Relaxed structures from a DFT study of these cases:
- the sublimation Ga2(NMe2)4(Me)2(s) → Ga2(NMe2)4(Me)2(g); molecular crystal, 4 formula units per primitive cell, an ordered model of a disordered crystal
- the sublimation 1/2 Ga2(NMe2)4(Me)2(s) → GaC5H15N2(g); molecular crystal, 4 formula units per primitive cell, an ordered model of a disordered crystal
- gaseous Ga2(NMe2)4(Me)2 in the saturated vapor over solid Ga2(NMe2)4(Me)2; molecular crystal, 4 formula units per primitive cell, an ordered model of a disordered crystal
- gaseous GaC5H15N2 in the saturated vapor over solid Ga2(NMe2)4(Me)2; molecular crystal, 4 formula units per primitive cell, an ordered model of a disordered crystal
- gaseous GaC5H15N2, the monomer of Ga2(NMe2)4(Me)2; 4 formula units per primitive cell, an ordered model of a disordered crystal

They can include metastable forms, forms that only their symmetry keeps from distorting, and reference structures, such as a clean host or a free molecule. Many lattices were held, and may come from another functional.

The crystal (GaC5H15N2), relaxed in rev-vdW-DF2 with the lattice free:
{"group": "P2_1/c", "cell": {"a": 8.531, "b": 15.182, "c": 14.814, "beta": 123.37}, "sites": [["C", "4e", 0.0086, 0.2219, 0.7903], ["C", "4e", 0.1107, 0.1352, 0.0646], ["C", "4e", 0.1461, 0.5063, 0.8528], ["C", "4e", 0.221, 0.5798, 0.1087], ["C", "4e", 0.2288, 0.5212, 0.4077], ["C", "4e", 0.2768, 0.2449, 0.6856], ["C", "4e", 0.3066, 0.1212, 0.4599], ["C", "4e", 0.33, 0.7072, 0.0651], ["C", "4e", 0.3669, 0.5394, 0.7247], ["C", "4e", 0.3755, 0.6458, 0.3853], ["Ga", "4e", 0.026, 0.164, 0.233], ["Ga", "4e", 0.3804, 0.0769, 0.289], ["H", "4e", 0.0083, 0.6776, 0.4928], ["H", "4e", 0.0291, 0.5008, 0.8643], ["H", "4e", 0.0368, 0.7319, 0.6537], ["H", "4e", 0.0575, 0.0677, 0.0559], ["H", "4e", 0.0938, 0.5405, 0.7761], ["H", "4e", 0.0956, 0.5759, 0.0244], ["H", "4e", 0.0969, 0.6804, 0.7766], ["H", "4e", 0.098, 0.0059, 0.8945], ["H", "4e", 0.1424, 0.1857, 0.8336], ["H", "4e", 0.1664, 0.1988, 0.6273], ["H", "4e", 0.1771, 0.617, 0.1561], ["H", "4e", 0.2063, 0.1224, 0.4851], ["H", "4e", 0.2078, 0.7053, 0.9795], ["H", "4e", 0.2141, 0.1353, 0.0416], ["H", "4e", 0.2216, 0.5609, 0.6663], ["H", "4e", 0.2551, 0.512, 0.1409], ["H", "4e", 0.2572, 0.5468, 0.9198], ["H", "4e", 0.2763, 0.0253, 0.8688], ["H", "4e", 0.291, 0.7469, 0.6085], ["H", "4e", 0.3366, 0.5185, 0.496], ["H", "4e", 0.3387, 0.2177, 0.7672], ["H", "4e", 0.351, 0.1894, 0.4606], ["H", "4e", 0.3554, 0.714, 0.3553], ["H", "4e", 0.3878, 0.2473, 0.6687], ["H", "4e", 0.431, 0.083, 0.5205], ["H", "4e", 0.4316, 0.6068, 0.3452], ["H", "4e", 0.4349, 0.5901, 0.7882], ["H", "4e", 0.4396, 0.5377, 0.6821], ["H", "4e", 0.4464, 0.7379, 0.0647], ["H", "4e", 0.4886, 0.6468, 0.4732], ["N", "4e", 0.1976, 0.1666, 0.1766], ["N", "4e", 0.2032, 0.6099, 0.3667], ["N", "4e", 0.2189, 0.0816, 0.3515], ["N", "4e", 0.3776, 0.6199, 0.1116]]}

A free molecule (10 C, 2 Ga, 30 H and 4 N atoms), relaxed in rev-vdW-DF2:
46
pbc="F F F"
H 3.218 2.597 2.615
H 1.631 2.251 3.353
H 1.882 3.765 2.442
H 3.431 2.463 0.129
H 2.095 3.631 -0.053
H 1.994 2.033 -0.832
H -2.926 -2.512 -3.103
H -1.502 -3.56 -2.875
H -1.309 -1.93 -3.577
H -3.475 -2.703 -0.703
H -2.259 -2.246 0.511
H -2.053 -3.745 -0.43
H -1.275 3.04 0.02
H -1.879 2.27 -1.48
H -0.124 2.425 -1.194
H -2.703 1.514 1.21
H -2.434 -0.244 1.129
H -3.183 0.596 -0.253
H 1.471 -2.372 1.764
H 0.842 -3.113 0.259
H -0.266 -2.278 1.378
H 2.563 -0.055 -0.839
H 2.562 -1.839 -0.903
H 3.073 -0.991 0.588
H -0.747 1.03 3.603
H 0.567 -0.157 3.777
H -0.995 -0.654 3.089
H 1.005 -0.697 -3.403
H 1.17 0.917 -2.679
H -0.301 0.497 -3.582
N 1.688 2.003 1.258
N -1.662 -1.937 -1.495
C 2.119 2.678 2.465
C 2.322 2.549 0.083
C -1.853 -2.505 -2.814
C -2.383 -2.682 -0.49
C -1.087 2.229 -0.708
C -2.418 0.682 0.54
C 0.741 -2.25 0.943
C 2.362 -0.963 -0.258
C -0.261 0.164 3.127
C 0.457 0.106 -2.887
N -1.083 0.915 -0.038
N 0.97 -0.982 0.226
Ga 0.414 0.647 1.338
Ga -0.399 -0.586 -1.249

A free molecule (10 C, 2 Ga, 30 H and 4 N atoms), relaxed in rev-vdW-DF2:
46
pbc="F F F"
H 2.358 2.106 -3.725
H 3.267 0.938 -2.728
H 3.33 2.68 -2.344
H 0.323 3.182 -2.741
H 1.292 3.755 -1.357
H -0.152 2.75 -1.08
H -3.638 -2.206 2.5
H -3.374 -0.444 2.575
H -2.605 -1.515 3.779
H -0.718 -2.986 3.031
H -0.221 -2.934 1.322
H -1.78 -3.665 1.769
H 2.138 1.994 1.495
H 0.757 1.82 2.621
H 0.5 2.464 0.976
H 1.169 -0.559 2.962
H 2.638 -0.326 1.964
H 1.471 -1.608 1.553
H -0.497 -2.195 -2.451
H -1.82 -2.373 -1.255
H -0.123 -2.581 -0.753
H -1.517 1.25 -1.862
H -2.564 -0.181 -2.063
H -1.123 0.033 -3.103
H 3.562 -1.029 -0.946
H 2.585 -1.626 -2.307
H 2.322 -2.271 -0.672
H -1.919 2.364 0.329
H -2.339 1.902 1.992
H -3.319 1.313 0.629
N 1.52 1.688 -1.812
N -1.731 -1.544 1.831
C 2.663 1.857 -2.685
C 0.716 2.883 -1.743
C -2.881 -1.418 2.705
C -1.085 -2.825 1.992
C 1.066 1.731 1.562
C 1.562 -0.581 1.929
C -0.79 -2.001 -1.403
C -1.517 0.175 -2.08
C 2.555 -1.359 -1.24
C -2.292 1.54 0.954
N 0.83 0.363 1.066
N -0.702 -0.561 -1.097
Ga 1.239 0.076 -0.923
Ga -1.16 -0.072 0.837

A free molecule (5 C, 1 Ga, 15 H and 2 N atoms), relaxed in rev-vdW-DF2:
23
pbc="F F F"
H -2.941 -1.228 1.492
H -1.415 -1.352 2.404
H -1.961 -2.715 1.386
H -2.76 -0.961 -1.09
H -1.875 -2.507 -1.028
H -1.114 -1.086 -1.78
H 2.196 2.726 -0.87
H 2.814 1.272 -1.697
H 2.787 1.338 0.085
H -0.932 1.107 -1.86
H 0.518 1.028 -2.905
H 0.097 2.544 -2.067
H 0.952 -0.853 2.926
H 1.197 0.911 2.806
H 2.383 -0.202 2.091
N -1.167 -1.051 0.329
N 0.894 1.049 -0.804
Ga 0.329 -0.017 0.581
C -1.899 -1.608 1.45
C -1.753 -1.407 -0.947
C 2.227 1.618 -0.82
C 0.11 1.44 -1.957
C 1.311 -0.045 2.275
